Relaxed point defects in LaNi5 (P6/mmm)

Each is one defect in a periodic cell, named by the atoms that it adds and removes. Nearby atoms may have rearranged, and its site needn't be the most stable one. Unless it was free, the lattice is the bulk crystal's, which may come from another functional.

One interstitial C atom (CLa3Ni15, net moment 3.6 μB), relaxed in r2SCAN with the lattice free:
19
Lattice="-7.6491 -4.4163 0 -15.3023 0.0069 0 -20.4031 0.0092 -3.9067" pbc="T T T"
La -28.098 -4.402 -3.861
Ni -35.751 -2.967 -3.862
Ni -38.148 -1.582 -3.862
Ni -33.356 -1.584 -3.862
Ni -28.101 -1.319 -3.862
La -30.688 -0.044 -3.862
La -25.514 -0.045 -3.863
Ni -25.549 -2.971 -3.785
Ni -30.547 -4.383 -1.961
Ni -16.622 -2.359 -1.961
Ni -14.175 -2.181 -1.961
Ni -20.551 -4.386 -1.856
C -25.553 -2.973 -1.908
Ni -19.174 -2.356 -1.856
Ni -21.622 -2.177 -1.855
Ni -27.087 -2.079 -1.909
Ni -24.013 -2.084 -1.908
Ni -17.896 -0.334 -1.908
Ni -10.246 -2.979 -0.032
